Relaxed point defects in Cs2NdLaSe4 (P2/m)

Each is one defect in a periodic cell, named by the atoms that it adds and removes. Nearby atoms may have rearranged, and its site needn't be the most stable one. Unless it was free, the lattice is the bulk crystal's, which may come from another functional.

Se in place of one Cs atom (Cs11La6Nd6Se25, charge -3), relaxed in r2SCAN+rVV10:
48
Lattice="5.0841 0 8.333 10.1664 0 -8.3309 0 13.2052 0" pbc="T T T"
Nd 10.382 13.191 -7.642
Se 11.35 13.163 -4.944
Cs 9.026 2.221 -4.155
Cs 5.156 4.396 -4.18
Cs 9.028 6.599 -4.175
Cs 5.162 8.799 -4.186
Cs 9.001 10.946 -4.163
Cs 5.006 0.003 -4.097
Cs 12.719 4.1 -4.106
Cs 12.725 9.222 -4.081
Se 2.549 4.439 -1.776
Se 13.905 6.602 -1.785
Se 2.555 8.744 -1.798
Se 6.441 2.209 -1.629
Se 10.148 4.392 -1.554
Se 6.427 6.598 -1.618
Se 10.152 8.805 -1.556
Se 6.448 10.986 -1.629
Se 2.459 13.201 -1.538
Se 14.043 2.106 -1.379
Se 14.058 11.109 -1.36
Se 10.112 13.198 -1.438
La 3.813 2.209 -0.063
La 3.817 10.976 -0.082
Nd 7.631 -0.001 0.041
La 11.489 2.15 0.043
Nd 7.633 4.384 0.016
La 3.783 6.604 -0.047
La 11.46 6.599 -0.002
Nd 7.636 8.81 0.018
La 11.484 11.05 0.047
Se 1.41 2.613 1.436
Se 1.423 10.565 1.403
Se 5.095 13.192 1.512
Se 5.119 4.416 1.574
Se 12.754 4.451 1.625
Se 1.281 6.6 1.577
Se 8.884 6.598 1.612
Se 12.758 8.746 1.616
Se 5.126 8.788 1.577
Se 8.823 2.227 1.689
Se 8.827 10.973 1.687
Se 12.615 13.202 1.779
Cs 6.292 6.594 4.094
Cs 6.071 2.047 4.209
Cs 6.102 11.145 4.209
Nd 5.063 4.443 8.213
Nd 5.062 8.749 8.203

Se in place of one Cs atom (Cs11La6Nd6Se25, charge +2, atomic moments summing to 0.6 μB), relaxed in r2SCAN+rVV10:
48
Lattice="5.0841 0 8.333 10.1664 0 -8.3309 0 13.2052 0" pbc="T T T"
Cs 5.108 13.201 -4.166
Cs 8.948 2.15 -4.079
Cs 12.674 4.35 -4.101
Cs 5.088 4.401 -4.131
Cs 8.892 6.598 -4.076
Cs 5.083 8.795 -4.13
Cs 12.683 8.857 -4.098
Cs 8.937 11.043 -4.074
Se 6.398 2.168 -1.578
Se 2.452 4.424 -1.588
Se 6.352 6.599 -1.55
Se 13.961 6.594 -1.591
Se 2.449 8.776 -1.586
Se 6.394 11.026 -1.573
Se 2.495 13.2 -1.603
Se 13.99 2.253 -1.544
Se 10.131 4.403 -1.515
Se 10.135 8.793 -1.517
Se 13.996 10.945 -1.533
Se 10.178 13.199 -1.533
Nd 15.118 0.002 -0.167
La 3.844 2.273 -0.157
La 3.841 10.927 -0.154
Nd 7.601 4.405 0.047
Nd 15.171 4.497 -0.022
La 3.809 6.601 0.045
Nd 15.164 8.697 -0.029
Nd 7.605 8.79 0.049
Nd 7.771 13.201 -0.04
La 11.439 2.213 0.086
La 11.378 6.597 0.111
La 11.441 10.984 0.088
Se 5.042 4.347 1.613
Se 1.22 6.598 1.64
Se 5.045 8.855 1.613
Se 12.804 13.203 1.637
Se 1.291 2.092 1.701
Se 8.813 2.174 1.655
Se 12.784 4.392 1.69
Se 8.829 6.598 1.666
Se 12.783 8.805 1.692
Se 8.814 11.024 1.655
Se 1.293 11.108 1.723
Se 4.957 13.203 1.728
Se 2.518 13.197 2.313
Cs 6.265 2.218 4.214
Cs 6.302 6.6 4.154
Cs 6.267 10.985 4.215

Se in place of one Cs atom (Cs11La6Nd6Se25, charge -2, atomic moments summing to 0.6 μB), loosely relaxed in r2SCAN+rVV10:
48
Lattice="5.0841 0 8.333 10.1664 0 -8.3309 0 13.2052 0" pbc="T T T"
Nd 10.292 13.2 -7.943
Se 11.626 13.128 -5.397
Cs 9.092 2.117 -4.16
Cs 5.12 4.387 -4.161
Cs 8.972 6.599 -4.16
Cs 5.117 8.812 -4.16
Cs 9.052 11.052 -4.15
Cs 5.029 0 -4.116
Cs 12.74 4.25 -4.106
Cs 12.745 9.005 -4.092
Se 2.53 4.415 -1.692
Se 13.924 6.597 -1.701
Se 2.527 8.79 -1.697
Se 6.409 2.208 -1.613
Se 10.14 4.391 -1.576
Se 6.401 6.601 -1.598
Se 10.14 8.8 -1.57
Se 6.406 10.992 -1.611
Se 2.484 13.202 -1.527
Se 10.146 13.198 -1.499
Se 14.026 2.134 -1.443
Se 14.029 11.074 -1.44
Nd 7.65 0 0.019
La 3.806 2.209 0.02
La 11.471 2.171 0.037
Nd 7.628 4.385 0.013
La 3.783 6.606 -0.017
La 11.431 6.594 0.023
Nd 7.625 8.815 0.016
La 3.811 10.997 0.016
La 11.467 11.027 0.038
Se 5.159 0 1.534
Se 1.323 2.586 1.548
Se 1.32 10.594 1.536
Se 5.122 4.423 1.607
Se 12.739 4.428 1.645
Se 1.263 6.605 1.591
Se 8.867 6.601 1.618
Se 5.122 8.788 1.612
Se 12.734 8.766 1.639
Se 8.839 2.218 1.664
Se 8.841 10.985 1.663
Se 12.654 13.201 1.726
Cs 6.336 6.601 4.139
Cs 6.137 2.083 4.209
Cs 6.147 11.128 4.213
Nd 5.034 8.757 8.242
Nd 5.048 4.438 8.257

Se in place of one La atom (Cs12La5Nd6Se25, charge -1), loosely relaxed in r2SCAN+rVV10:
48
Lattice="5.0841 0 8.333 10.1664 0 -8.3309 0 13.2052 0" pbc="T T T"
Cs 8.904 2.2 -4.171
Cs 8.893 6.598 -4.16
Cs 8.897 11.001 -4.172
Cs 4.992 0.098 -4.071
Cs 5.071 4.415 -4.133
Cs 5.083 8.885 -4.14
Se 10.093 0.017 -1.607
Se 13.98 2.177 -1.62
Se 10.138 4.4 -1.618
Se 14.054 6.536 -1.625
Se 6.399 6.631 -1.602
Se 10.141 8.809 -1.625
Se 13.895 10.899 -1.614
Se 6.398 11.059 -1.612
Se 2.66 4.204 -1.48
Se 2.541 8.749 -1.525
Se 6.165 2.299 -1.408
La 3.738 11.087 -0.105
Nd 7.558 0.077 0.018
Se 3.817 2.157 0.019
La 11.437 2.204 0.004
Nd 0.082 4.325 -0.028
La 11.461 6.59 -0.026
Nd 7.622 8.843 0.004
La 11.4 11.005 0.029
Nd 7.6 4.477 0.123
La 3.87 6.506 0.088
Se 1.459 2.086 1.418
Se 4.949 0.205 1.47
Se 5.075 8.859 1.509
Se 8.893 2.218 1.627
Se 12.785 4.384 1.607
Se 1.219 6.545 1.612
Se 8.971 6.7 1.625
Se 12.731 8.793 1.618
Se 1.222 10.972 1.597
Se 8.81 11.071 1.633
Se 12.735 13.199 1.609
Se 5.389 4.788 1.882
Cs 2.631 4.302 4.058
Cs 2.533 8.714 4.135
Cs 6.156 10.847 4.06
Cs 2.548 13.178 4.131
Cs 6.362 2.207 4.165
Cs 6.552 6.739 4.279
Se 7.315 12.826 6.435
Nd 5.111 13.125 8.208
Nd 5.087 8.758 8.329

Se in place of one La atom (Cs12La5Nd6Se25, charge -3), loosely relaxed in r2SCAN+rVV10:
48
Lattice="5.0841 0 8.333 10.1664 0 -8.3309 0 13.2052 0" pbc="T T T"
Se 11.142 2.359 -6.515
Cs 8.933 6.569 -4.161
Cs 8.937 11.098 -4.153
Cs 8.811 2.229 -4.097
Cs 5.102 8.83 -4.136
Cs 5.037 0.106 -4.046
Cs 5.018 4.358 -4.045
Se 2.359 4.559 -1.711
Se 10.199 0.024 -1.58
Se 6.543 2.233 -1.572
Se 14.03 2.231 -1.583
Se 10.205 4.445 -1.586
Se 6.424 6.61 -1.641
Se 13.975 6.671 -1.591
Se 10.153 8.838 -1.637
Se 6.421 11.043 -1.626
Se 13.999 11.013 -1.591
Se 2.558 8.797 -1.539
Se 3.22 0.735 -0.448
La 11.476 2.233 0.026
Nd 0.065 4.407 0.026
Nd 7.569 4.376 0.037
La 3.81 6.459 -0.031
La 11.452 6.636 0.021
Nd 0.025 8.844 -0.016
Nd 7.641 8.817 -0.013
La 3.824 11.136 -0.02
La 11.486 11.056 0.013
Nd 0.205 0.149 0.053
Nd 7.568 0.079 0.06
Se 5.073 8.778 1.454
Se 12.757 0.021 1.63
Se 12.672 4.469 1.646
Se 1.255 6.656 1.638
Se 8.912 6.672 1.625
Se 1.251 11.018 1.633
Se 8.929 10.98 1.611
Se 8.929 2.23 1.651
Se 5.236 4.578 1.703
Se 12.774 8.84 1.66
Se 5.356 12.998 1.873
Cs 6.301 10.545 4.023
Cs 2.653 0.111 4.099
Cs 6.323 2.302 4.119
Cs 2.642 4.397 4.118
Cs 6.345 6.747 4.171
Cs 2.575 8.84 4.156
Se 7.165 12.759 6.166

Se in place of one La atom (Cs12La5Nd6Se25, charge -5), loosely relaxed in r2SCAN+rVV10:
48
Lattice="5.0841 0 8.333 10.1664 0 -8.3309 0 13.2052 0" pbc="T T T"
Se 10.715 2.665 -6.41
Cs 8.962 6.502 -4.24
Cs 8.91 11.101 -4.216
Cs 4.978 4.346 -4.067
Cs 5.112 8.841 -4.134
Cs 8.585 2.124 -4.04
Se 10.272 0.031 -1.674
Se 10.166 4.406 -1.667
Se 2.36 4.589 -1.729
Se 6.437 6.594 -1.693
Se 13.924 6.714 -1.679
Se 10.122 8.841 -1.726
Se 6.447 11.095 -1.683
Se 14.041 2.287 -1.629
Se 14.04 10.96 -1.642
Se 6.386 2.194 -1.485
Se 2.607 8.823 -1.52
La 11.403 6.641 -0.058
Nd 7.598 8.857 -0.052
La 11.546 11.045 -0.06
Nd 7.687 0.037 0.026
La 11.522 2.236 -0.02
Nd 7.556 4.35 0.004
La 3.816 6.515 -0.041
Nd 0.08 8.883 -0.038
La 3.824 11.457 0.019
Nd 0.405 0.268 0.058
Se 3.017 0.833 0.898
Se 5.081 8.83 1.427
Se 9.059 10.882 1.546
Se 12.738 0.015 1.582
Se 8.981 2.269 1.595
Se 12.528 4.528 1.616
Se 1.269 6.673 1.603
Se 8.872 6.692 1.589
Se 12.761 8.8 1.611
Se 5.266 4.624 1.694
Se 1.183 10.953 1.655
Se 5.819 12.801 1.959
Cs 2.642 4.323 4.018
Cs 2.779 0.035 4.132
Cs 6.337 2.232 4.101
Cs 2.601 8.859 4.069
Cs 6.402 10.453 4.124
Cs 10.044 0.067 4.19
Cs 6.34 6.757 4.151
Se 7.293 12.825 6.167
Nd 5.072 4.504 8.285

Se in place of one La atom (Cs12La5Nd6Se25, charge -2, atomic moments summing to 0.6 μB), loosely relaxed in r2SCAN+rVV10:
48
Lattice="5.0841 0 8.333 10.1664 0 -8.3309 0 13.2052 0" pbc="T T T"
Cs 8.918 6.579 -4.162
Cs 5.113 0.09 -4.134
Cs 8.902 2.246 -4.12
Cs 5.031 4.363 -4.075
Cs 5.084 8.825 -4.142
Cs 8.889 11.054 -4.139
Se 2.386 4.562 -1.718
Se 10.204 0.004 -1.599
Se 6.549 2.209 -1.635
Se 14.037 2.186 -1.599
Se 10.208 4.439 -1.605
Se 6.414 6.624 -1.636
Se 13.976 6.647 -1.609
Se 10.14 8.825 -1.627
Se 6.373 11.043 -1.607
Se 14.006 11.004 -1.588
Se 2.548 8.84 -1.533
Se 3.086 0.861 -0.078
Nd 0.088 0.031 0.045
Nd 7.605 0.083 -0.006
La 11.472 2.238 0.003
Nd 7.561 4.373 0.009
La 3.816 6.483 -0.027
La 11.443 6.619 0.022
Nd 0.014 8.804 -0.002
Nd 7.627 8.821 -0.001
La 11.455 11.019 0.014
La 3.813 11.105 0.043
Se 5.072 8.814 1.521
Se 12.763 0.01 1.616
Se 8.925 2.223 1.619
Se 12.731 4.436 1.62
Se 1.245 6.611 1.621
Se 8.902 6.656 1.606
Se 8.905 11.007 1.609
Se 1.066 2.279 1.724
Se 5.234 4.586 1.682
Se 12.758 8.825 1.654
Se 1.217 10.967 1.652
Se 5.312 13.069 1.803
Cs 2.623 0.045 4.127
Cs 6.334 2.34 4.093
Cs 2.654 4.389 4.11
Cs 6.326 10.714 4.092
Cs 6.366 6.768 4.158
Cs 2.554 8.798 4.163
Se 7.36 12.944 6.299
Nd 5.149 4.424 8.274

Se in place of one La atom (Cs12La5Nd6Se25, charge -4, atomic moments summing to 0.6 μB), loosely relaxed in r2SCAN+rVV10:
48
Lattice="5.0841 0 8.333 10.1664 0 -8.3309 0 13.2052 0" pbc="T T T"
Se 10.888 2.486 -6.549
Cs 8.945 6.551 -4.211
Cs 8.902 11.088 -4.199
Cs 8.723 2.193 -4.09
Cs 4.996 4.356 -4.083
Cs 5.079 8.848 -4.147
Se 2.362 4.606 -1.765
Se 6.427 6.616 -1.684
Se 13.935 6.682 -1.667
Se 10.133 8.845 -1.691
Se 6.407 11.08 -1.669
Se 10.245 0.018 -1.642
Se 6.458 2.208 -1.566
Se 14.04 2.232 -1.633
Se 10.189 4.422 -1.643
Se 14.039 10.979 -1.592
Se 2.59 8.844 -1.504
Nd 7.656 0.058 -0.021
Nd 0.357 0.17 0.032
La 11.514 2.23 -0.013
Nd 7.557 4.369 -0.001
La 3.82 6.512 -0.045
La 11.418 6.636 -0.038
Nd 0.054 8.847 -0.036
Nd 7.599 8.857 -0.039
La 11.519 11.033 -0.021
La 3.776 11.4 0.007
Se 3.107 0.988 1.069
Se 5.054 8.856 1.416
Se 12.758 0.012 1.58
Se 8.956 2.249 1.588
Se 12.628 4.495 1.603
Se 1.258 6.632 1.601
Se 8.892 6.684 1.579
Se 12.757 8.801 1.625
Se 8.988 10.948 1.558
Se 5.273 4.641 1.693
Se 1.187 10.931 1.652
Se 5.619 12.852 1.857
Cs 2.65 4.28 3.997
Cs 6.309 2.23 4.081
Cs 6.345 6.819 4.13
Cs 2.594 8.834 4.096
Cs 6.362 10.535 4.127
Cs 10.089 0.081 4.194
Cs 2.694 13.165 4.213
Se 7.34 12.886 6.232
Nd 5.1 4.474 8.236

Se in place of one Nd atom (Cs12La6Nd5Se25, charge -1), loosely relaxed in r2SCAN+rVV10:
48
Lattice="5.0841 0 8.333 10.1664 0 -8.3309 0 13.2052 0" pbc="T T T"
Nd 10.218 4.372 -8.216
Nd 10.228 8.823 -8.21
Cs 12.639 0 -4.238
Cs 8.932 2.131 -4.214
Cs 8.931 6.594 -4.151
Cs 8.936 11.056 -4.215
Se 6.336 2.193 -1.604
Se 13.965 2.287 -1.642
Se 2.512 4.384 -1.613
Se 10.162 4.38 -1.587
Se 6.377 6.588 -1.636
Se 2.511 8.802 -1.612
Se 10.162 8.809 -1.592
Se 13.967 10.903 -1.644
Se 6.34 10.988 -1.595
Se 2.494 13.191 -1.614
Se 10.132 13.191 -1.582
Se 14.058 6.594 -1.498
Nd 7.635 4.383 -0.027
La 3.827 6.593 -0.013
La 11.459 6.598 0.019
Nd 7.637 8.794 -0.026
Nd 7.587 13.201 -0.023
La 11.433 2.138 0.091
La 3.756 2.23 0.096
La 3.758 10.951 0.098
La 11.434 11.043 0.095
Se 8.812 2.202 1.606
Se 5.147 4.435 1.611
Se 12.728 4.399 1.649
Se 1.286 6.594 1.62
Se 8.871 6.589 1.6
Se 5.149 8.753 1.611
Se 8.808 10.987 1.597
Se 5.102 13.194 1.609
Se 1.38 2.41 1.747
Se 12.735 8.79 1.654
Se 1.382 10.783 1.748
Se 12.467 13.195 1.744
Cs 6.304 2.192 4.15
Cs 10.158 4.363 4.163
Cs 2.595 4.54 4.205
Cs 6.367 6.595 4.191
Cs 2.597 8.656 4.213
Cs 10.16 8.817 4.162
Cs 6.309 10.994 4.153
Cs 10.06 13.194 4.201
Se 5.031 13.19 6.906

Se in place of one Nd atom (Cs12La6Nd5Se25, charge -3), loosely relaxed in r2SCAN+rVV10:
48
Lattice="5.0841 0 8.333 10.1664 0 -8.3309 0 13.2052 0" pbc="T T T"
Cs 8.988 2.198 -4.219
Cs 5.116 4.373 -4.167
Cs 8.934 6.636 -4.179
Cs 5.11 8.904 -4.157
Cs 8.995 11.104 -4.234
Cs 5.008 0.034 -4.104
Se 13.631 10.421 -2.193
Se 13.859 2.42 -1.723
Se 2.557 4.423 -1.653
Se 2.715 0.038 -1.607
Se 10.161 0.029 -1.598
Se 6.433 2.254 -1.588
Se 10.124 4.465 -1.595
Se 6.384 6.643 -1.634
Se 10.131 8.822 -1.602
Se 2.536 8.873 -1.636
Se 6.436 11.029 -1.579
Se 14.048 6.602 -1.516
Se 14.512 11.806 -0.505
Nd 7.652 0.043 0.01
La 3.758 2.191 0.035
La 11.523 2.205 0.02
Nd 7.638 4.435 0.014
La 3.808 6.637 -0.016
La 11.475 6.65 -0.009
Nd 7.665 8.857 0.006
La 11.603 11.115 0.015
La 3.763 11.088 0.065
Se 1.202 6.6 1.459
Se 8.835 2.267 1.617
Se 5.142 4.478 1.623
Se 8.907 6.639 1.646
Se 5.172 8.794 1.611
Se 8.889 11.033 1.604
Se 5.177 0.047 1.653
Se 1.388 2.421 1.718
Se 12.743 4.453 1.653
Se 12.737 8.822 1.654
Se 12.429 0.127 1.832
Se 1.542 10.726 1.901
Cs 2.473 8.296 4.027
Cs 2.547 0.067 4.146
Cs 2.543 4.563 4.166
Cs 6.354 6.651 4.201
Cs 6.335 11.127 4.245
Cs 6.307 2.177 4.269
Nd 5.089 4.295 8.313
Nd 5.087 8.978 8.33

Se in place of one Nd atom (Cs12La6Nd5Se25, charge -5), loosely relaxed in r2SCAN+rVV10:
48
Lattice="5.0841 0 8.333 10.1664 0 -8.3309 0 13.2052 0" pbc="T T T"
Nd 10.168 9.24 -8.323
Se 9.422 11.863 -7.586
Cs 8.989 2.184 -4.274
Cs 9.103 11.116 -4.288
Cs 12.696 4.559 -4.175
Cs 8.975 6.667 -4.235
Se 13.686 10.513 -2.211
Se 13.839 2.419 -1.729
Se 2.568 4.408 -1.694
Se 6.36 6.64 -1.708
Se 2.58 8.893 -1.693
Se 6.499 11.043 -1.667
Se 10.172 0.09 -1.626
Se 6.395 2.235 -1.634
Se 10.075 4.508 -1.647
Se 10.172 8.811 -1.641
Se 2.582 0.011 -1.519
Se 14.097 6.61 -1.493
Nd 7.726 8.863 -0.064
Nd 7.696 0.035 -0.025
La 3.741 2.174 0.021
La 11.449 2.287 -0.004
Nd 7.599 4.455 -0.045
La 3.779 6.667 -0.04
La 11.517 6.697 -0.05
La 3.867 11.04 0.026
La 11.843 11.239 0.024
Se 1.21 6.613 1.403
Se 5.289 8.712 1.549
Se 5.212 0.063 1.612
Se 8.715 2.32 1.589
Se 5.118 4.492 1.601
Se 12.756 4.49 1.633
Se 8.908 6.618 1.593
Se 8.876 11.022 1.559
Se 1.403 2.445 1.716
Se 12.681 8.745 1.684
Se 12.065 0.418 1.977
Se 1.957 10.515 1.969
Cs 10.216 4.324 4.106
Cs 2.541 8.151 4.127
Cs 10.189 8.913 4.116
Cs 2.529 13.197 4.11
Cs 6.36 6.656 4.193
Cs 6.259 11.063 4.189
Cs 6.256 2.153 4.275
Cs 9.854 13.134 4.269
Nd 5.083 4.317 8.301

Se in place of one Nd atom (Cs12La6Nd5Se25, charge -2, atomic moments summing to 0.6 μB), loosely relaxed in r2SCAN+rVV10:
48
Lattice="5.0841 0 8.333 10.1664 0 -8.3309 0 13.2052 0" pbc="T T T"
Nd 10.148 8.879 -8.29
Cs 8.998 2.194 -4.223
Cs 5.103 4.38 -4.164
Cs 8.914 6.595 -4.168
Cs 8.956 11.045 -4.194
Cs 5.099 0.052 -4.134
Cs 5.07 8.861 -4.138
Se 13.78 10.699 -2.055
Se 2.733 0.018 -1.679
Se 13.875 2.41 -1.727
Se 2.539 4.438 -1.651
Se 6.438 2.244 -1.606
Se 10.115 4.441 -1.609
Se 6.381 6.632 -1.624
Se 2.494 8.848 -1.616
Se 10.146 8.808 -1.596
Se 6.435 11.012 -1.6
Se 10.172 13.196 -1.608
Se 14.029 6.644 -1.534
Se 14.55 11.831 -0.091
Nd 7.651 0.043 -0.009
La 3.75 2.187 0.001
La 11.516 2.218 -0.046
Nd 7.625 4.416 0.014
La 3.811 6.629 -0.01
La 11.453 6.602 0.001
Nd 7.64 8.83 0.004
La 11.518 11.034 0.04
La 3.795 11.089 -0.017
Se 1.213 6.628 1.515
Se 5.163 0.029 1.616
Se 8.873 2.238 1.599
Se 12.734 4.417 1.64
Se 5.134 4.453 1.606
Se 8.888 6.628 1.632
Se 5.138 8.823 1.606
Se 8.893 11.019 1.598
Se 12.535 0.065 1.748
Se 1.38 2.444 1.687
Se 12.7 8.764 1.668
Se 1.454 10.821 1.815
Cs 2.524 0.144 4.096
Cs 2.504 8.497 4.094
Cs 6.306 2.175 4.242
Cs 2.557 4.592 4.157
Cs 6.336 6.635 4.183
Cs 6.403 11.105 4.174
Nd 5.08 4.312 8.306

Se in place of one Nd atom (Cs12La6Nd5Se25, charge -4, atomic moments summing to 0.6 μB), loosely relaxed in r2SCAN+rVV10:
48
Lattice="5.0841 0 8.333 10.1664 0 -8.3309 0 13.2052 0" pbc="T T T"
Se 9.381 12.066 -7.373
Cs 9.003 2.125 -4.294
Cs 8.967 6.64 -4.219
Cs 9.036 11.022 -4.194
Se 13.782 10.59 -2.124
Se 13.852 2.436 -1.764
Se 2.56 4.421 -1.688
Se 10.087 4.477 -1.652
Se 6.377 6.643 -1.673
Se 2.548 8.875 -1.679
Se 2.618 0.013 -1.578
Se 10.179 0.034 -1.635
Se 6.42 2.233 -1.631
Se 10.18 8.805 -1.608
Se 6.48 11.028 -1.643
Se 14.073 6.641 -1.496
La 11.478 2.26 -0.071
Nd 7.695 0.028 -0.018
La 3.748 2.179 0.005
Nd 7.612 4.435 -0.033
La 3.781 6.663 -0.036
La 11.499 6.652 -0.034
Nd 7.707 8.852 -0.029
Nd 15.216 9.169 0.008
La 3.844 11.055 -0.014
La 11.791 11.156 -0.009
Se 1.195 6.643 1.411
Se 5.197 0.045 1.6
Se 8.798 2.287 1.582
Se 12.749 4.437 1.631
Se 5.131 4.481 1.589
Se 8.898 6.612 1.605
Se 5.229 8.763 1.564
Se 8.91 11.022 1.556
Se 1.414 2.473 1.706
Se 12.69 8.733 1.672
Se 12.167 0.26 1.872
Se 1.757 10.583 1.85
Cs 10.211 4.356 4.128
Cs 2.54 4.615 4.141
Cs 2.525 8.296 4.123
Cs 10.182 8.897 4.131
Cs 2.517 13.202 4.083
Cs 6.274 2.158 4.249
Cs 6.33 6.661 4.192
Cs 6.321 11.082 4.185
Cs 9.956 13.201 4.255
Nd 5.086 4.325 8.293

Cs in place of one Se atom (Cs13La6Nd6Se23, charge +1), loosely relaxed in r2SCAN+rVV10:
48
Lattice="5.0841 0 8.333 10.1664 0 -8.3309 0 13.2052 0" pbc="T T T"
Nd 10.136 8.805 -8.293
Cs 12.496 8.797 -4.308
Cs 5.128 4.44 -4.192
Cs 5.122 13.166 -4.189
Cs 8.956 2.207 -4.056
Cs 12.753 4.497 -4.051
Cs 8.883 6.613 -4.137
Cs 5.091 8.801 -4.1
Cs 8.887 10.992 -4.14
Cs 12.76 13.125 -4.064
Se 13.836 6.833 -1.771
Se 13.84 10.777 -1.786
Se 6.632 2.203 -1.719
Se 10.17 4.411 -1.588
Se 6.352 6.564 -1.561
Se 2.485 8.801 -1.589
Se 10.075 8.809 -1.585
Se 6.357 11.035 -1.551
Se 10.179 13.195 -1.585
Se 2.456 0.094 -1.514
Se 14.107 2.206 -1.534
Se 2.463 4.302 -1.508
La 4.227 2.19 -0.302
Nd 15.046 4.816 -0.308
Nd 15.05 12.783 -0.313
La 11.512 2.205 0.02
La 3.776 6.601 0.029
Nd 7.573 8.796 0.01
La 11.382 10.94 0.05
La 3.777 11.006 0.037
Nd 7.716 13.157 0.048
Nd 7.714 4.453 0.055
La 11.378 6.664 0.05
Cs 1.137 2.178 1.518
Se 12.885 0.012 1.593
Se 5.064 0.09 1.602
Se 8.926 2.2 1.622
Se 5.046 4.298 1.594
Se 12.878 4.395 1.599
Se 1.207 6.5 1.61
Se 5.072 8.801 1.64
Se 1.21 11.108 1.61
Se 8.856 6.623 1.664
Se 12.729 8.8 1.671
Se 8.855 10.977 1.663
Cs 6.391 2.195 4.161
Cs 6.355 6.61 4.164
Cs 6.357 10.988 4.162

Cs in place of one Se atom (Cs13La6Nd6Se23, charge +3), relaxed in r2SCAN+rVV10:
48
Lattice="5.0841 0 8.333 10.1664 0 -8.3309 0 13.2052 0" pbc="T T T"
Nd 10.181 8.807 -8.206
Cs 12.482 8.796 -4.272
Cs 5.127 4.444 -4.177
Cs 5.12 13.157 -4.174
Cs 9.002 2.199 -4.08
Cs 8.853 6.595 -4.089
Cs 5.073 8.803 -4.072
Cs 8.853 11.009 -4.089
Se 6.707 2.198 -1.743
Se 13.89 6.86 -1.694
Se 13.886 10.75 -1.702
Se 10.214 4.413 -1.559
Se 10.215 13.19 -1.558
Se 2.448 0.106 -1.483
Se 14.129 2.195 -1.524
Se 2.45 4.293 -1.492
Se 6.363 6.561 -1.528
Se 2.473 8.802 -1.506
Se 10.094 8.8 -1.53
Se 6.362 11.038 -1.525
La 4.286 2.199 -0.397
Nd 15.033 4.762 -0.339
Nd 15.033 12.839 -0.33
La 3.813 6.576 0.03
Nd 7.556 8.8 0.042
La 3.812 11.028 0.036
La 11.491 2.2 0.057
Nd 7.72 4.44 0.06
La 11.37 6.657 0.095
La 11.37 10.947 0.095
Nd 7.72 13.164 0.059
Cs 1.409 2.213 1.547
Se 12.898 0.012 1.598
Se 5.034 0.136 1.579
Se 8.926 2.202 1.63
Se 5.027 4.265 1.58
Se 12.902 4.389 1.594
Se 1.174 6.432 1.585
Se 1.177 11.172 1.598
Se 8.852 6.616 1.662
Se 5.034 8.801 1.658
Se 12.748 8.803 1.686
Se 8.851 10.988 1.661
Cs 6.41 2.198 4.143
Cs 6.379 6.61 4.167
Cs 6.379 10.997 4.169
Cs 2.647 4.561 4.324
Cs 2.645 13.054 4.317

Cs in place of one Se atom (Cs13La6Nd6Se23, charge +2, atomic moments summing to 0.4 μB), loosely relaxed in r2SCAN+rVV10:
48
Lattice="5.0841 0 8.333 10.1664 0 -8.3309 0 13.2052 0" pbc="T T T"
Nd 10.153 8.796 -8.282
Cs 12.483 8.801 -4.323
Cs 5.126 4.447 -4.18
Cs 5.124 13.156 -4.18
Cs 8.934 2.203 -4.057
Cs 12.773 4.505 -4.052
Cs 8.877 6.615 -4.131
Cs 5.093 8.804 -4.083
Cs 8.876 10.992 -4.129
Cs 12.771 13.106 -4.058
Se 13.844 6.85 -1.774
Se 13.841 10.757 -1.774
Se 6.636 2.197 -1.707
Se 10.181 4.406 -1.574
Se 6.362 6.559 -1.555
Se 2.483 8.804 -1.582
Se 10.076 8.802 -1.561
Se 6.365 11.044 -1.558
Se 10.181 13.199 -1.576
Se 2.456 0.093 -1.505
Se 14.12 2.201 -1.53
Se 2.455 4.3 -1.506
La 4.224 2.199 -0.311
Nd 15.041 4.821 -0.337
La 11.51 2.201 0.032
La 3.782 6.598 0.022
Nd 7.55 8.803 0.009
La 3.79 11.004 0.027
Nd 7.705 4.448 0.059
La 11.385 6.665 0.053
La 11.38 10.94 0.053
Nd 7.707 13.155 0.058
Cs 1.134 2.189 1.517
Se 12.89 0.008 1.585
Se 5.052 0.101 1.593
Se 8.931 2.2 1.623
Se 5.047 4.3 1.592
Se 12.889 4.393 1.588
Se 1.201 6.472 1.597
Se 8.857 6.626 1.649
Se 5.058 8.798 1.642
Se 1.202 11.132 1.596
Se 12.727 8.807 1.664
Se 8.857 10.98 1.651
Cs 6.398 2.198 4.154
Cs 6.356 6.62 4.167
Cs 6.359 10.98 4.161
Nd 4.878 12.782 7.993

Cs in place of one La atom (Cs13La5Nd6Se24, charge -2), relaxed in r2SCAN+rVV10:
48
Lattice="5.0841 0 8.333 10.1664 0 -8.3309 0 13.2052 0" pbc="T T T"
Se 11.1 2.199 -6.67
Cs 8.89 2.197 -4.169
Cs 8.893 6.548 -4.168
Cs 8.896 11.052 -4.168
Cs 5.029 0.024 -4.104
Cs 5.032 4.372 -4.109
Cs 5.085 8.801 -4.139
Se 2.311 4.665 -1.756
Se 2.312 12.935 -1.765
Se 6.684 2.199 -1.659
Se 10.117 8.8 -1.65
Se 13.967 2.198 -1.641
Se 10.194 4.421 -1.61
Se 6.398 6.587 -1.627
Se 13.959 6.646 -1.617
Se 6.401 11.007 -1.628
Se 13.961 10.953 -1.62
Se 10.191 13.178 -1.61
Se 2.538 8.801 -1.522
Nd 7.626 0 0.027
Cs 3.81 2.195 0.004
La 11.441 2.197 0.003
Nd 7.63 4.397 0.029
La 3.814 6.541 -0.002
La 11.437 6.614 -0.001
Nd 7.619 8.798 -0.006
Nd 15.246 8.8 0.004
La 11.441 10.988 -0.002
La 3.816 11.063 -0.002
Se 5.081 8.802 1.522
Se 8.905 2.197 1.634
Se 12.675 4.425 1.615
Se 1.224 6.591 1.618
Se 8.916 6.65 1.615
Se 1.225 11.011 1.618
Se 8.916 10.951 1.61
Se 12.678 13.178 1.615
Se 12.752 8.801 1.652
Se 5.308 4.666 1.763
Se 5.309 12.937 1.764
Cs 2.594 0.022 4.102
Cs 2.591 4.371 4.102
Cs 2.539 8.798 4.133
Cs 6.352 2.193 4.162
Cs 6.353 6.853 4.166
Cs 6.351 10.749 4.166
Nd 5.074 0.002 8.302
Nd 5.07 4.392 8.305
